Relaxed point defects in GaAl7O12 (R-3)

Each is one defect in a periodic cell, named by the atoms that it adds and removes. Nearby atoms may have rearranged, and its site needn't be the most stable one. Unless it was free, the lattice is the bulk crystal's, which may come from another functional.

One O vacancy (Al28Ga4O47, charge -2), loosely relaxed in r2SCAN:
79
Lattice="-4.7877 -8.2926 0 -9.5755 0 0 0 -5.5284 -8.7038" pbc="T T T"
Al -11.897 -12.41 -8.494
Al -7.194 -12.439 -8.474
Al -9.588 -8.312 -8.45
Al -4.809 -8.271 -8.48
O -8.862 -12.352 -7.659
O -13.421 -12.026 -7.74
O -11.02 -11.004 -7.654
O -8.783 -9.782 -7.655
O -4.056 -9.67 -7.686
O -8.561 -7.038 -7.656
O -1.919 -5.704 -7.708
O -6.253 -11.099 -7.575
O -11.241 -8.196 -7.596
O -6.428 -8.189 -7.615
O -3.925 -6.938 -7.625
O -6.451 -5.628 -7.597
Ga -9.598 -5.424 -6.958
Al -12.067 -9.699 -6.8
Al -7.13 -9.675 -6.767
Al -4.781 -5.552 -6.779
Al -7.196 -6.906 -6.269
Al -2.384 -6.92 -6.293
Ga -9.579 -11.046 -6.232
Al -4.915 -11.394 -6.12
O -3.319 -5.527 -5.461
O -12.728 -10.984 -5.444
O -7.878 -10.923 -5.409
O -5.714 -9.689 -5.435
O -10.556 -9.64 -5.405
O -7.922 -8.418 -5.449
O -3.152 -8.425 -5.444
O -5.503 -6.818 -5.442
O -5.536 -4.311 -5.413
O -10.417 -6.878 -5.308
O -7.959 -5.626 -5.241
Al -9.582 -8.286 -4.578
Al -4.793 -8.311 -4.607
Al -7.182 -4.166 -4.565
Al -2.28 -4.142 -4.621
Al -9.577 -5.539 -4.227
Al -11.995 -9.666 -4.132
Al -7.16 -9.668 -4.122
Al -4.762 -5.543 -4.126
O -13.64 -9.591 -3.291
O -8.827 -9.513 -3.299
O -6.274 -8.261 -3.298
O -8.866 -7.02 -3.255
O -4.017 -7.023 -3.309
O -11.198 -5.407 -3.252
O -8.648 -4.167 -3.259
O -3.81 -4.178 -3.313
O -6.5 -2.881 -3.294
O -11.063 -8.326 -3.212
O -6.39 -5.407 -3.197
O -1.675 -2.814 -3.179
Ga -4.78 -2.771 -2.485
Al -11.956 -6.883 -2.44
Al -7.205 -6.901 -2.437
Al -9.562 -2.782 -2.423
Al -2.364 -4.132 -1.963
Al -9.591 -8.274 -1.944
Ga -4.786 -8.278 -1.864
Al -7.183 -4.163 -1.929
O -7.929 -8.183 -1.156
O -3.107 -5.608 -1.191
O -12.635 -8.17 -1.061
O -10.484 -6.89 -1.088
O -7.92 -5.644 -1.089
O -10.288 -4.035 -1.084
O -5.559 -4.029 -1.061
O -8.097 -2.765 -1.133
O -3.307 -2.765 -1.096
O -5.526 -1.46 -1.062
O -5.734 -6.853 -1.042
O -0.75 -1.538 -1.045
Al -2.449 -1.39 -0.252
Al -9.558 -5.515 -0.229
Al -4.721 -5.449 -0.199
Al -7.179 -1.406 -0.224

One O vacancy (Al28Ga4O47, charge -1, atomic moments summing to 0.7 μB), loosely relaxed in r2SCAN:
79
Lattice="-4.7877 -8.2926 0 -9.5755 0 0 0 -5.5284 -8.7038" pbc="T T T"
Al -11.91 -12.426 -8.499
Al -7.194 -12.436 -8.476
Al -4.8 -8.288 -8.471
Al -9.586 -8.293 -8.45
O -13.509 -12.179 -7.751
O -8.855 -12.353 -7.656
O -11.045 -11.022 -7.655
O -8.801 -9.77 -7.652
O -1.797 -5.682 -7.686
O -6.259 -11.084 -7.593
O -4.07 -9.741 -7.646
O -11.241 -8.193 -7.597
O -6.445 -8.179 -7.616
O -8.613 -6.946 -7.633
O -3.888 -6.933 -7.622
O -6.446 -5.631 -7.602
Al -12.034 -9.69 -6.791
Al -7.155 -9.671 -6.773
Al -4.78 -5.549 -6.781
Ga -9.605 -5.408 -6.828
Al -7.182 -6.91 -6.275
Al -2.39 -6.926 -6.29
Al -4.867 -11.232 -6.2
Ga -9.58 -11.053 -6.232
O -12.718 -10.979 -5.458
O -7.922 -8.415 -5.456
O -3.314 -5.528 -5.467
O -7.872 -10.927 -5.417
O -5.712 -9.683 -5.443
O -10.553 -9.639 -5.411
O -3.147 -8.422 -5.445
O -10.375 -6.853 -5.355
O -5.503 -6.817 -5.445
O -5.538 -4.314 -5.416
O -8.002 -5.604 -5.303
Al -9.575 -8.29 -4.582
Al -4.791 -8.304 -4.599
Al -7.188 -4.163 -4.574
Al -2.314 -4.149 -4.614
Al -9.565 -5.553 -4.162
Al -11.989 -9.663 -4.125
Al -7.161 -9.671 -4.121
Al -4.772 -5.544 -4.125
O -13.639 -9.594 -3.297
O -8.821 -9.515 -3.294
O -6.273 -8.267 -3.301
O -8.853 -7.023 -3.255
O -4.018 -7.02 -3.309
O -11.197 -5.413 -3.262
O -8.658 -4.162 -3.269
O -3.814 -4.185 -3.304
O -6.508 -2.882 -3.291
O -11.049 -8.314 -3.232
O -6.412 -5.407 -3.218
O -1.671 -2.834 -3.204
Ga -4.783 -2.771 -2.479
Al -11.955 -6.893 -2.44
Al -7.194 -6.904 -2.432
Al -9.569 -2.779 -2.421
Al -2.368 -4.138 -1.951
Al -9.582 -8.281 -1.934
Ga -4.784 -8.285 -1.872
Al -7.186 -4.157 -1.923
O -3.112 -5.62 -1.163
O -12.63 -8.177 -1.081
O -7.918 -8.186 -1.129
O -10.484 -6.893 -1.092
O -5.744 -6.856 -1.063
O -7.923 -5.642 -1.091
O -10.293 -4.036 -1.086
O -5.554 -4.038 -1.057
O -8.105 -2.757 -1.112
O -3.303 -2.78 -1.073
O -5.518 -1.464 -1.056
O -0.752 -1.542 -1.057
Al -9.565 -5.514 -0.233
Al -4.743 -5.485 -0.225
Al -7.177 -1.394 -0.225
Al -2.428 -1.389 -0.244

One O vacancy (Al56Ga8O95), relaxed in r2SCAN:
159
Lattice="0 11.0568 4.3519 9.5755 -5.5284 4.3519 9.5755 5.5284 -4.3519" pbc="T T T"
O 10.508 4.15 -3.258
Ga 9.519 5.644 -2.368
Al 7.175 4.132 -1.927
Al 11.958 4.149 -1.927
Al 9.57 8.295 -1.939
O 3.867 1.397 -1.09
O 8.612 1.423 -1.059
O 13.438 1.395 -1.088
O 6.435 2.646 -1.086
O 11.228 2.647 -1.097
O 16.007 2.65 -1.09
O 4.068 4.252 -1.087
O 13.628 4.25 -1.087
O 6.264 5.532 -1.107
O 13.601 6.748 -1.057
O 6.522 8.401 -1.069
O 11.235 8.399 -1.105
O 8.657 9.682 -1.091
O 11.223 10.946 -1.085
O 8.848 12.548 -1.081
O 8.802 4.233 -1.024
O 11.073 5.502 -1.014
Al 7.235 6.883 -0.256
Al 4.789 2.766 -0.233
Al 9.583 2.764 -0.226
Al 14.359 2.766 -0.235
Al 11.948 6.912 -0.227
Al 9.575 11.066 -0.231
Al 2.421 1.391 0.23
Al 7.164 1.396 0.237
Al 11.993 1.383 0.237
Al 16.741 1.396 0.233
Al 4.789 5.512 0.237
Al 14.352 5.507 0.236
Al 7.207 9.676 0.23
Al 11.954 9.696 0.236
Al 9.598 5.481 0.263
Al 9.57 13.831 0.259
O 0.774 1.573 1.038
O 3.12 -0.1 1.111
O 7.853 -0.119 1.064
O 12.701 -0.111 1.106
O 17.416 -0.117 1.063
O 5.511 1.464 1.06
O 10.337 1.537 1.069
O 15.085 1.465 1.055
O 8.11 2.749 1.116
O 3.303 2.794 1.056
O 12.877 2.784 1.061
O 17.683 2.761 1.101
O 5.558 4.042 1.057
O 10.309 4.023 1.108
O 15.126 4.042 1.057
O 3.136 5.647 1.109
O 7.945 5.641 1.083
O 12.707 5.644 1.117
O 5.763 6.86 1.062
O 10.483 6.895 1.078
O 15.322 6.86 1.066
O 7.927 8.174 1.086
O 12.637 8.177 1.067
O 5.552 9.836 1.061
O 10.301 9.76 1.058
O 8.087 11.076 1.056
O 12.894 11.056 1.106
O 10.335 12.343 1.064
O 7.914 13.936 1.113
Al 4.784 -0.015 1.93
Ga 9.574 -0.007 1.88
Al 14.369 -0.016 1.926
Al 7.195 4.147 1.93
Al 11.965 4.145 1.938
Al 2.378 4.157 1.925
Al 16.769 4.157 1.925
Ga 4.791 8.29 1.879
Al 9.581 8.278 1.927
Ga 14.363 8.293 1.879
Al 7.165 12.441 1.928
Al 11.978 12.454 1.93
Al 7.166 -1.392 2.426
Al 11.987 -1.384 2.425
Al 9.577 2.77 2.436
Al 2.38 6.909 2.433
Al 7.194 6.905 2.42
Al 11.961 6.897 2.431
Al 16.772 6.906 2.43
Al 4.782 11.068 2.429
Al 14.358 11.073 2.425
Ga 4.786 2.765 2.476
Ga 14.369 2.76 2.475
Ga 9.576 11.056 2.474
O 11.236 -2.871 3.237
O 6.251 0.004 3.249
O 6.446 5.412 3.241
O 16.021 5.41 3.248
O 11.042 8.294 3.243
O 6.45 11.163 3.248
O 16.024 11.168 3.244
O 8.612 -4.092 3.286
O 8.809 -1.275 3.295
O 11.066 -0.021 3.299
O 13.609 1.216 3.293
O 8.852 1.297 3.303
O 6.506 2.878 3.293
O 11.244 2.87 3.256
O 3.825 4.196 3.292
O 8.654 4.157 3.264
O 13.407 4.192 3.294
O 11.223 5.412 3.266
O 4.024 7.017 3.298
O 8.849 7.011 3.259
O 13.601 7.015 3.299
O 1.462 8.308 3.26
O 6.277 8.27 3.291
O 15.85 8.27 3.297
O 8.813 9.505 3.284
O 18.386 9.512 3.292
O 4.058 9.594 3.302
O 13.637 9.592 3.294
O 1.724 11.18 3.284
O 11.296 11.171 3.29
Al 9.589 -2.739 4.11
Al 7.193 1.364 4.122
Al 11.952 1.377 4.125
Al 9.574 5.527 4.124
Al 14.373 5.548 4.12
Al 4.796 5.551 4.118
Al 2.395 9.673 4.134
Al 7.157 9.669 4.118
Al 11.983 9.657 4.118
Al 16.732 9.674 4.12
Al 9.577 0.004 4.591
Al 7.203 4.149 4.588
Al 11.955 4.161 4.594
Al 4.779 8.298 4.587
Al 9.566 8.271 4.586
Al 14.364 8.291 4.587
O 10.301 -1.476 5.441
O 7.927 0.115 5.444
O 10.499 1.374 5.45
O 12.645 2.649 5.422
O 10.299 4.229 5.413
O 5.545 4.313 5.413
O 8.086 5.551 5.408
O 5.51 6.812 5.439
O 10.337 6.806 5.407
O 15.088 6.805 5.442
O 3.127 8.415 5.443
O 12.716 8.407 5.438
O 10.535 9.623 5.412
O 5.707 9.663 5.442
O 15.282 9.658 5.442
O 7.91 2.655 5.46
O 12.898 5.524 5.458
O 7.918 8.408 5.456
Al 9.574 2.753 6.29
Al 7.166 6.917 6.277
Al 11.98 6.922 6.277
Ga 9.574 5.531 6.837

One O vacancy (Al56Ga8O95, charge +1, atomic moments summing to 0.4 μB), relaxed in r2SCAN:
159
Lattice="0 11.0568 4.3519 9.5755 -5.5284 4.3519 9.5755 5.5284 -4.3519" pbc="T T T"
Ga 9.598 5.519 -2.503
Al 9.615 8.412 -2.014
Al 7.166 4.148 -1.924
Al 11.981 4.139 -1.93
O 3.863 1.399 -1.09
O 8.612 1.44 -1.069
O 13.436 1.398 -1.09
O 6.438 2.659 -1.088
O 11.224 2.659 -1.104
O 16.011 2.656 -1.083
O 4.065 4.254 -1.091
O 13.625 4.255 -1.085
O 6.26 5.546 -1.098
O 11.013 5.532 -1.053
O 13.588 6.749 -1.063
O 6.515 8.397 -1.064
O 11.221 8.406 -1.115
O 8.657 9.684 -1.095
O 11.221 10.945 -1.093
O 8.847 12.545 -1.089
O 8.812 4.302 -1.041
Al 4.789 2.767 -0.236
Al 9.581 2.768 -0.235
Al 14.358 2.767 -0.236
Al 7.103 6.9 -0.169
Al 11.936 6.922 -0.237
Al 9.576 11.066 -0.23
Al 2.423 1.391 0.228
Al 7.162 1.402 0.233
Al 11.99 1.384 0.235
Al 16.739 1.405 0.232
Al 4.759 5.501 0.237
Al 14.345 5.514 0.234
Al 7.2 9.69 0.23
Al 11.951 9.703 0.239
Al 9.565 13.8 0.229
Al 9.606 5.45 0.307
O 10.455 6.9 1.048
O 15.292 -1.384 1.091
O 3.111 -0.103 1.114
O 7.851 -0.112 1.06
O 12.697 -0.109 1.103
O 17.438 -0.09 1.09
O 5.507 1.469 1.056
O 10.332 1.543 1.061
O 15.088 1.469 1.057
O 0.751 1.566 1.072
O 3.297 2.794 1.054
O 8.111 2.768 1.096
O 12.875 2.785 1.057
O 17.694 2.758 1.126
O 5.549 4.047 1.056
O 10.316 4.013 1.106
O 15.121 4.045 1.057
O 12.685 5.645 1.099
O 3.128 5.652 1.105
O 7.935 5.658 1.063
O 5.727 6.854 1.087
O 15.317 6.863 1.064
O 7.912 8.168 1.072
O 12.624 8.177 1.061
O 5.548 9.84 1.061
O 10.294 9.759 1.052
O 8.086 11.083 1.052
O 12.895 11.055 1.106
O 10.338 12.337 1.055
O 7.923 13.951 1.114
O 10.537 15.151 1.063
Al 4.785 -0.01 1.927
Ga 9.573 -0.004 1.868
Al 14.359 -0.008 1.921
Al 7.186 4.149 1.929
Al 11.97 4.144 1.942
Al 2.402 4.17 1.923
Al 16.756 4.166 1.923
Ga 4.773 8.306 1.889
Al 9.573 8.283 1.923
Ga 14.356 8.297 1.877
Al 7.166 12.451 1.924
Al 11.979 12.45 1.926
Al 7.161 -1.386 2.422
Al 11.984 -1.382 2.419
Al 9.573 2.769 2.434
Al 2.377 6.911 2.428
Al 11.962 6.901 2.429
Al 16.767 6.911 2.425
Al 4.785 11.078 2.425
Al 14.36 11.074 2.428
Ga 4.785 2.763 2.475
Ga 14.359 2.763 2.468
Al 7.189 6.911 2.456
Ga 9.573 11.059 2.473
O 11.232 -2.876 3.243
O 6.244 0.009 3.247
O 6.445 5.414 3.243
O 16.021 5.41 3.245
O 1.461 8.303 3.247
O 11.036 8.293 3.235
O 6.451 11.174 3.246
O 8.613 -4.093 3.29
O 8.805 -1.273 3.293
O 11.061 -0.017 3.289
O 13.604 1.218 3.292
O 8.844 1.301 3.294
O 6.506 2.882 3.287
O 11.24 2.875 3.252
O 3.821 4.197 3.289
O 8.651 4.164 3.251
O 13.403 4.198 3.288
O 11.218 5.417 3.255
O 4.02 7.02 3.3
O 8.847 7.012 3.256
O 13.599 7.016 3.293
O 6.274 8.278 3.295
O 15.85 8.273 3.299
O 8.807 9.506 3.278
O 18.388 9.516 3.294
O 4.062 9.601 3.3
O 13.637 9.594 3.294
O 1.715 11.18 3.295
O 11.293 11.175 3.287
O 16.03 11.17 3.253
Al 9.583 -2.738 4.077
Al 7.187 1.366 4.117
Al 11.945 1.383 4.117
Al 9.573 5.529 4.119
Al 4.791 5.552 4.12
Al 14.369 5.553 4.119
Al 2.407 9.661 4.114
Al 7.156 9.679 4.118
Al 11.98 9.657 4.112
Al 16.733 9.672 4.116
Al 9.571 0.019 4.572
Al 7.2 4.15 4.589
Al 11.952 4.166 4.591
Al 4.784 8.295 4.593
Al 9.563 8.273 4.583
Al 14.364 8.298 4.586
O 10.316 -1.464 5.417
O 7.926 0.116 5.439
O 10.495 1.375 5.44
O 12.638 2.653 5.418
O 10.295 4.232 5.406
O 5.544 4.315 5.413
O 8.084 5.554 5.405
O 5.512 6.811 5.442
O 10.336 6.808 5.405
O 15.088 6.812 5.44
O 3.136 8.412 5.443
O 12.715 8.41 5.438
O 10.533 9.621 5.408
O 5.705 9.666 5.444
O 7.908 2.657 5.456
O 12.895 5.526 5.457
O 7.916 8.41 5.455
Al 9.574 2.753 6.276
Al 7.166 6.919 6.277
Al 11.98 6.923 6.273
Ga 9.573 5.529 6.821
